Relaxed structures: amorphous Hf72Al22Sc6 oxynitride with 6% N

A learned potential made each cell by melting and quenching, and DFT then relaxed it at 0 K.

A cell of the glass, with its volume free (Al8Hf26N4O61Sc2), relaxed in r2SCAN+rVV10:
101
Lattice="10.7024 0 0 0 10.7024 0 0 0 10.7024" pbc="T T T"
Hf 4.475 4.741 0.05
Hf 1.886 2.654 0.261
Al 3.936 7.892 0.282
O 2.992 6.348 0.39
O 5.733 7.929 0.369
O 8.087 5.695 0.512
N 0.275 7.304 0.625
Hf 6.89 9.671 0.692
O 2.612 0.524 1.11
Hf 9.686 1.635 1.08
Hf 7.335 3.867 1.174
O 10.181 10.221 1.195
O 3.186 3.765 1.297
Hf 8.918 7.134 1.622
O 2.924 8.524 1.645
O 7.957 0.539 1.744
O 5.664 5.251 1.661
O 0.796 2.232 1.903
O 5.31 10.032 2.063
O 9.038 3.308 2.283
Hf 1.463 6.974 2.319
O 7.811 8.743 2.448
O 6.445 2.791 2.581
O 1.055 4.97 2.67
Hf 3.319 10.185 2.651
Al 9.148 10.173 2.729
Al 2.732 4.483 2.838
O 7.957 5.675 3
O 10.213 6.763 3.085
O 3.304 6.13 3.224
Al 6.198 5.706 3.335
O 9.724 1.097 3.4
Al 0.718 1.738 3.626
Hf 9.844 4.788 3.685
Hf 7.748 2.031 3.781
Hf 6.107 9.176 3.833
O 3.082 3.213 3.885
O 1.94 0.463 3.952
O 9.846 9.265 3.998
O 1.645 8.031 4.06
O 6.952 0.22 4.313
O 5.79 7.186 4.297
N 4.137 9.37 4.431
O 0.433 3.217 4.597
O 5.736 4.644 4.613
O 8.512 3.651 4.84
Hf 3.43 7.328 4.92
Hf 4.446 3.219 5.237
O 4.199 1.241 5.436
O 6.434 2.338 5.449
Hf 0.205 8.73 5.433
O 10.341 5.667 5.575
Hf 2.768 10.547 5.843
O 2.508 5.778 5.935
O 6.701 9.097 5.946
O 0.554 10.513 6.226
Hf 5.876 0.38 6.26
Hf 7.152 4.112 6.283
Hf 1.062 4.212 6.254
O 7.611 6.094 6.266
Al 6.381 7.396 6.344
O 2.311 8.578 6.434
O 2.875 3.463 6.621
O 9.334 8.382 6.688
O 4.634 7.229 6.754
O 5.241 4.14 7.081
O 4.368 9.925 7.166
O 7.629 0.593 7.28
Hf 9.525 6.461 7.332
O 2.387 1.019 7.45
O 0.093 2.708 7.513
Sc 3.792 5.468 7.64
O 8.064 3.175 7.836
O 5.419 1.595 7.934
Al 3.56 8.453 7.854
O 0.375 5.163 7.988
Hf 8.032 9.527 7.974
Hf 0.516 0.77 8.065
O 6.991 7.774 8.065
Sc 3.701 2.454 8.151
O 2.736 6.986 8.562
O 10.673 7.521 8.734
O 9.667 10.291 8.73
O 8.583 5.502 8.798
Hf 7.018 1.947 9.08
Hf 9.811 3.658 9.088
O 3.126 4.181 9.26
O 5.278 5.932 9.334
O 1.321 10.103 9.471
Hf 1.251 6.198 9.716
O 3.752 9.121 9.685
O 6.967 10.668 9.68
O 3.133 1.574 9.789
Hf 7.073 6.755 9.778
O 0.19 1.828 9.979
Hf 10.417 9 10.224
Al 2.845 10.577 10.176
O 5.899 3.289 10.336
O 0.613 4.328 10.407
N 8.483 2.71 10.459
N 8.349 8.374 10.492

A cell of the glass, with its volume free (Al8Hf26N4O61Sc2), relaxed in r2SCAN+rVV10:
101
Lattice="10.6456 0 0 0 10.6456 0 0 0 10.6456" pbc="T T T"
O 0.847 1.635 0.089
N 5.263 1.67 0.108
O 8.155 5.565 0.329
O 2.966 10.486 0.281
O 3.145 5.077 0.352
O 0.251 3.995 0.472
O 8.605 1.98 0.64
Al 1.14 7.952 0.561
Hf 10.065 5.749 0.846
O 5.245 9.372 0.828
Al 5.47 7.566 0.893
O 5.746 5.478 1.172
O 9.289 9.313 1.417
O 2.604 2.527 1.732
O 1.135 6.537 1.728
O 7.034 7.693 1.714
Hf 7.204 9.735 1.829
O 4.028 7.41 1.942
O 1.367 9.118 1.931
Hf 3.392 9.402 1.854
Hf 4.613 1.877 2.024
Hf 3.862 5.36 2.148
Hf 7.455 5.725 2.305
O 6.579 1.094 2.394
Hf 8.428 1.844 2.738
O 8.146 3.808 2.655
O 9.46 6.094 2.742
O 10.506 1.271 2.771
Al 1.162 2.568 2.928
O 4.767 3.626 2.993
O 4.052 0.148 3.078
Hf 10.462 9.803 3.139
O 2.4 4.734 3.284
O 8.489 10.451 3.41
O 0.049 3.845 3.545
Hf 0.854 5.965 3.731
O 6.201 9.258 3.71
O 2.219 2.165 4.254
O 7.288 5.574 4.266
O 1.932 7.513 4.312
Hf 8.942 4.23 4.619
O 4.564 6.069 4.632
Al 5.05 10.3 4.664
O 1.124 10.369 4.712
O 7.975 2.344 4.78
Sc 3.503 3.78 4.863
N 9.791 8.538 4.851
Hf 7.787 9.323 5.072
O 4.524 1.348 5.29
O 10.207 5.752 5.408
O 3.75 9.36 5.464
Hf 2.536 0.861 5.662
O 2.181 5.279 5.691
Hf 3.321 7.33 5.681
O 6.465 0.012 5.825
Hf 6.132 5.654 5.939
Al 0.085 9.739 6.018
Hf 6.387 2.017 6.169
O 10.22 3.211 6.236
N 7.415 7.591 6.22
O 9.132 10.585 6.237
N 5.176 3.773 6.285
O 7.837 4.472 6.373
O 2.546 2.8 6.629
Hf 9.474 7.27 6.644
Hf 0.971 4.495 7.005
O 0.95 0.645 7.093
O 4.914 6.781 7.229
Hf 9.681 1.53 7.262
O 0.378 8.562 7.315
O 2.477 7.105 7.577
O 7.804 2.132 7.736
O 10.089 5.629 7.922
Hf 4.091 3.158 7.985
O 5.385 1.57 8.098
Hf 6.544 7.852 8.147
Hf 8.492 4.321 8.211
O 2.835 9.914 8.337
O 7.199 5.85 8.484
O 8.508 8.272 8.519
Al 1.789 8.442 8.513
O 2.347 4.505 8.575
O 5.663 9.523 8.608
O 10.068 3.047 8.806
O 9.83 0.459 9.033
Hf 3.569 6.142 9.1
Hf 1.375 0.498 9.233
O 2.939 1.863 9.179
O 4.908 4.568 9.155
Hf 4.426 0.1 9.516
O 7.262 3.64 9.722
Hf 7.042 1.662 9.845
O 5.427 6.998 9.873
O 0.792 9.329 9.882
Al 6.415 5.224 10.04
Hf 9.325 9.32 9.984
O 2.478 7.591 10.058
O 10.255 7.39 10.442
Al 10.053 2.541 10.512
O 7.561 10.334 10.479
Sc 2.167 3.301 10.59

A cell of the glass, with its volume free (Al8Hf26N4O61Sc2), relaxed in r2SCAN+rVV10:
101
Lattice="10.6284 0 0 0 10.6284 0 0 0 10.6284" pbc="T T T"
O 2.875 0.175 0.12
O 7.705 0.17 0.141
O 9.136 2.384 0.134
O 5.592 1.681 0.219
O 3.434 4.418 0.189
O 8.611 5.326 0.344
O 5.064 9.457 0.368
Hf 5.274 3.67 0.718
Hf 2.712 6.348 0.67
Hf 9.446 0.548 1.008
O 5.896 5.53 1.248
Sc 5.69 7.574 1.25
Hf 4.419 0.46 1.405
O 0.373 4.233 1.545
Hf 0.247 8.041 1.547
Sc 1.621 2.706 1.776
O 6.881 3.332 2.004
O 0.512 1.099 2.097
O 3.891 7.394 2.063
O 3.755 2.335 2.186
Hf 7.761 5.305 2.153
N 1.538 6.625 2.43
O 9.346 9.336 2.365
O 9.58 6.647 2.501
O 5.996 0.722 2.948
O 8.736 1.144 2.937
O 7.015 7.393 2.891
O 1.102 9.225 3.009
O 3.732 10.059 3
Al 7.235 2.011 3.116
O 9.128 4.255 3.313
Hf 0.436 5.097 3.398
Hf 2.806 8.229 3.586
Hf 10.332 0.144 3.761
N 1.776 3.379 3.821
Hf 8.808 7.85 3.911
Al 3.444 2.54 3.994
O 6.951 5.358 4.207
O 4.923 8.348 4.51
Hf 5.199 10.342 4.5
O 4.479 3.852 4.559
O 7.14 2.804 4.69
Al 6.101 6.996 4.727
O 1.025 1.063 4.944
Al 8.496 4.551 4.952
O 9.528 6.124 5.109
O 9.887 9.121 5.106
O 3.993 1.208 5.186
O 2.797 6.9 5.177
Al 6.029 4.195 5.384
O 7.453 7.999 5.409
O 1.144 5.03 5.591
O 2.243 9.314 5.553
O 6.758 0.099 5.736
O 9.588 3.398 5.823
Hf 3.301 5.037 5.79
O 9.281 0.693 5.855
Hf 0.905 2.908 5.939
O 5.201 5.861 5.869
Hf 7.881 2.01 6.483
O 7.454 4.496 6.463
Hf 0.762 10.389 6.54
Al 2.624 7.981 6.624
Hf 8.241 9.519 6.631
O 2.842 3.192 6.665
O 5.801 2.683 6.983
Hf 10.413 5.8 7.013
Hf 4.288 1.503 7.31
O 0.945 1.505 7.519
O 1.271 7.168 7.486
O 4.023 7.936 7.669
O 9.472 7.446 7.78
O 9.94 9.803 7.809
O 0.639 4.128 7.938
O 3.617 5.27 7.891
O 7.278 8.537 8.117
O 7.532 0.565 8.188
O 8.328 2.908 8.236
Al 7.359 4.465 8.231
N 1.928 9.743 8.261
Al 4.794 6.508 8.373
N 4.825 10.464 8.421
O 6.478 6.018 8.529
O 9.051 5.194 8.587
O 3.256 2.14 8.932
Hf 2.411 3.979 8.909
Hf 0.34 8.452 8.936
Hf 8.178 6.982 9.327
Hf 1.531 0.88 9.431
Hf 3.568 9.142 9.415
Hf 6.532 9.775 9.449
O 6.402 3.753 9.669
Hf 7.433 1.97 9.751
O 1.229 5.479 10.004
O 4.266 7.111 10.027
O 1.117 2.729 10.236
Hf 10.209 4.244 10.226
O 0.09 10.318 10.342
O 9.783 7.756 10.42
O 1.778 8.081 10.614
O 7.09 8.065 10.582

A cell of the glass, with its volume free (Al8Hf26N4O61Sc2), relaxed in r2SCAN+rVV10:
101
Lattice="10.6655 0 0 0 10.6655 0 0 0 10.6655" pbc="T T T"
Hf 8.148 1.864 0.133
O 3.158 1.86 0.183
O 6.577 0.32 0.261
O 9.486 6.028 0.314
O 1.132 9.993 0.421
Al 3.807 5.765 0.535
O 5.532 5.323 0.578
O 4.111 10.28 0.577
O 9.624 8.792 0.723
O 7.983 3.853 0.998
O 0.864 1.835 1.104
O 1.289 7.294 1.304
Hf 2.396 0.5 1.459
O 0.179 4.227 1.624
Al 0.518 8.857 1.712
O 8.994 1.371 1.779
Hf 5.992 3.705 1.784
Hf 5.545 10.05 1.961
Hf 9.098 5.141 2.135
Al 8.59 8.577 2.149
O 3.441 5.973 2.181
O 7.771 7.047 2.228
O 4.631 8.217 2.345
Al 2.696 7.551 2.545
O 6.312 1.767 2.599
O 7.522 9.923 2.62
O 2.091 9.255 2.664
Hf 0.275 2.548 2.94
O 4.274 3.469 2.863
O 4.273 0.317 3.223
O 6.82 4.916 3.21
Hf 5.923 6.886 3.236
O 10.093 8.537 3.157
O 1.823 1.174 3.279
O 9.048 3.373 3.43
Hf 8.085 1.098 3.58
Hf 2.998 4.812 3.881
O 1.372 3.782 4.014
O 1.881 6.778 3.998
O 9.523 5.829 4.101
O 10.029 1.15 4.214
Hf 4.827 2.079 4.397
Sc 2.545 10.354 4.398
O 6.466 8.218 4.458
O 4.55 6.139 4.576
Hf 0.055 7.352 4.727
O 6.994 2.676 4.863
Hf 8.131 4.453 4.908
O 8.29 10.494 5.336
O 0.897 9.366 5.366
N 3.888 3.724 5.475
O 3.356 1.185 5.623
O 5.873 0.832 5.749
O 3.459 9.307 5.867
Hf 10.233 0.232 6.015
O 6.864 5.702 6.002
Sc 7.448 8.758 5.991
O 9.225 7.792 6.125
O 0.803 1.82 6.367
Hf 4.816 5.373 6.415
O 0.845 6.979 6.656
N 8.602 3.766 6.751
Hf 7.205 2.055 6.862
Hf 2.635 2.7 6.937
O 1.122 4.33 7.037
Hf 4.602 10.539 6.986
O 3.44 6.954 7.21
Hf 1.981 8.708 7.152
O 9.084 1.303 7.347
O 5.951 3.624 7.4
N 6.085 9.088 7.546
Al 7.47 5.071 7.635
Hf 10.316 2.966 7.684
Al 9.82 7.352 7.792
O 0.635 10.148 7.785
O 3.561 4.448 7.986
O 3.901 1.506 8.139
Hf 1.94 5.814 8.12
O 8.982 5.883 8.329
O 5.764 6.063 8.268
O 6.398 0.912 8.45
O 8.851 8.74 8.515
O 3.487 9.428 8.453
O 1.423 2.529 8.794
Hf 4.825 7.856 8.806
N 0.636 7.682 9.012
Hf 7.254 9.764 9.21
Hf 5.222 4.308 9.331
O 7.274 4.365 9.289
Hf 10.477 9.639 9.577
O 9.58 3.171 9.655
O 8.962 0.341 9.786
O 1.056 5.16 9.828
Al 8.835 4.82 9.877
O 3.441 6.788 9.869
Hf 4.749 1.06 9.966
O 6.091 8.505 10.217
O 5.801 2.697 10.57
Hf 1.56 3.295 10.585
O 3.401 4.212 10.564
Al 0.443 6.655 10.558

A cell of the glass, with its volume free (Al8Hf26N4O61Sc2), relaxed in r2SCAN+rVV10:
101
Lattice="10.6812 0 0 0 10.6812 0 0 0 10.6812" pbc="T T T"
O 1.495 0.675 0.049
Al 8.767 7.772 0.069
Hf 5.359 7.933 0.094
O 9.918 3.538 0.289
O 7.521 4.055 0.355
Hf 8.304 2.077 0.637
Hf 1.001 2.509 0.569
Hf 5.732 0.282 1.099
O 5.394 6.005 1.116
Hf 0.4 10.082 1.269
O 9.475 8.687 1.363
O 10.086 1.21 1.546
O 2.672 6.377 1.458
O 4.676 2.164 1.634
Hf 8.945 4.933 1.639
O 5.867 8.879 1.806
O 7.464 0.816 2.029
O 2.041 3.158 2.231
O 0.083 5.719 2.251
O 8.473 3.179 2.472
O 8.459 6.642 2.537
O 0.955 8.488 2.502
O 1.823 0.163 2.571
Al 10.147 7.456 2.599
Hf 1.974 5.132 2.769
Al 5.201 5.967 2.937
O 4.656 10.667 2.868
Hf 3.4 1.516 3.182
Hf 8.945 1.532 3.595
O 3.858 5.053 3.703
O 6.589 5.322 3.761
Hf 5.922 9.277 3.822
O 10.551 2.646 3.91
O 4.845 7.505 3.992
O 10.084 10.413 3.987
Hf 1.324 9.574 4.214
O 9.975 7.608 4.386
O 7.583 0.094 4.56
N 4.706 2.256 4.596
Hf 8.036 6.386 4.606
O 1.193 5.391 4.678
O 7.46 8.304 4.711
O 2.573 0.35 4.915
O 2.159 7.817 4.966
O 8.017 2.51 5.258
O 2.321 3.135 5.419
Hf 0.282 3.717 5.435
O 9.296 4.995 5.439
Al 3.764 7.286 5.424
O 5.228 10.238 5.402
Hf 6.301 1.426 5.538
Hf 4.131 3.992 5.468
Hf 9.031 9.403 5.471
Hf 0.52 6.882 6.049
O 0.394 9.293 6.07
O 0.421 1.896 6.42
O 7.018 6.123 6.362
O 3.672 5.829 6.504
Hf 2.334 1.259 6.611
Sc 7.768 4.171 6.642
O 5.825 3.508 6.706
O 4.263 8.23 6.83
N 9.358 7.636 6.934
Al 5.071 9.829 7.098
O 9.04 10.552 7.284
O 0.573 4.892 7.355
N 6.061 0.943 7.583
O 3.46 2.765 7.626
O 6.651 9.063 7.617
O 3.537 10.62 7.672
O 9.015 3.163 7.904
O 1.315 7.534 7.854
Al 5.209 2.493 8.04
Hf 7.549 7.277 7.955
Hf 10.116 1.494 8.106
Al 3.955 7.029 8.109
O 1.084 0.118 8.157
Hf 10.616 8.955 8.155
Hf 2.203 4.262 8.613
O 7.887 5.258 8.617
O 5.566 6.664 8.77
Hf 7.4 10.617 8.866
O 0.639 2.832 9.099
Hf 9.901 4.663 9.173
O 3.27 5.786 9.169
O 8.84 8.756 9.279
O 5.222 3.448 9.54
Hf 2.71 10.184 9.476
N 3.616 8.346 9.732
O 9.102 0.874 9.756
O 0.993 5.26 9.919
Hf 6.257 5.154 10.047
O 0.927 8.929 10.177
O 6.244 9.657 10.198
O 4.128 0.706 10.306
O 6.706 1.43 10.293
O 2.72 3.229 10.359
Sc 2.01 6.992 10.378
O 7.194 7.142 10.351
O 9.452 6.147 10.601
Al 4.224 2.458 10.677

A cell of the glass, with its volume free (Al7Hf26N4O61Sc3), relaxed in r2SCAN+rVV10:
101
Lattice="10.6939 0 0 0 10.6939 0 0 0 10.6939" pbc="T T T"
O 5.417 6.631 0.202
N 2.716 7.614 0.312
Hf 7.309 10.102 0.433
Sc 0.654 3.926 0.505
Hf 9.567 6.717 0.639
O 9.655 4.729 1.15
O 1.503 1.962 1.152
Al 7.928 4.351 1.346
O 8.25 8.5 1.298
N 5.395 9.2 1.324
Hf 5.901 2.19 1.377
O 4.223 1.09 1.63
O 8.085 2.623 1.669
O 6.083 4.204 1.697
Hf 3.443 5.827 1.744
Hf 1.387 8.469 1.721
Hf 6.329 7.438 1.919
O 7.909 6.068 1.987
O 7.552 0.274 2.274
O 1.535 4.744 2.309
O 10.485 9.947 2.32
Al 4.184 10.171 2.347
O 10.572 7.173 2.417
Hf 1.071 0.805 2.657
N 2.406 9.919 2.731
N 2.473 7.157 2.944
O 3.813 3.952 2.996
O 5.148 6.204 2.988
Hf 8.726 9.422 3.226
Hf 8.199 1.957 3.575
O 6.017 2.153 3.554
Al 1.012 6.15 3.644
O 7.249 8.028 3.614
O 10.155 1.65 3.729
Al 2.225 3.697 3.657
Hf 5.59 4.285 3.823
O 7.703 4.192 4.035
O 4.691 9.729 4.027
O 1.851 2.044 4.116
Hf 8.455 6.405 4.097
O 10.158 5.494 4.41
Hf 3.092 8.369 4.536
O 7.869 0.011 4.603
O 9.445 8.258 4.784
Sc 5.723 0.465 4.891
O 1.808 4.837 4.891
O 1.255 7.31 5.144
Al 0.58 1.697 5.389
O 4.257 7.088 5.524
O 10.444 0.046 5.7
O 8.109 2.171 5.663
O 5.614 3.956 5.843
O 7.587 6.034 5.797
O 4.405 1.42 5.877
O 2.205 9.556 5.889
O 10.592 3.134 6.222
Hf 0.268 8.702 6.186
Hf 7.627 3.99 6.342
Hf 0.297 5.162 6.292
Hf 8.579 0.313 6.524
O 1.644 1.457 6.842
O 6.519 0.103 6.928
O 10.361 6.968 7.25
O 6.65 7.958 7.178
Hf 4.872 6.816 7.308
Hf 5.028 2.427 7.417
O 9.059 4.837 7.462
O 9.216 9.349 7.66
Sc 2.61 10.592 7.654
O 1.388 4.549 7.838
Hf 8.285 6.782 7.781
Al 6.04 9.421 7.862
O 6.972 2.762 7.996
O 4.362 8.791 8.043
O 9.448 1.335 8.063
Hf 0.589 2.564 8.209
O 4.33 4.149 8.244
O 1.194 9.001 8.156
O 6.365 5.68 8.261
O 3.118 6.464 8.404
O 3.918 1.234 8.55
Al 2.787 4.644 8.937
O 1.178 0.729 9.229
Hf 10.377 10.099 9.229
Hf 1.519 7.329 9.384
O 6.368 9.319 9.545
Hf 8.262 2.252 9.613
O 2.049 3.125 9.623
O 8.487 6.959 9.698
O 10.091 3.011 9.863
Hf 5.536 4.754 9.961
O 7.425 4.049 10.301
O 0.544 5.861 10.275
Hf 4.401 8.638 10.286
O 3.25 10.212 10.321
O 8.999 0.267 10.372
O 6.684 1.238 10.47
Hf 3.121 1.532 10.483
O 4.736 2.86 10.55
O 3.417 5.004 10.604
O 0.113 8.52 10.55
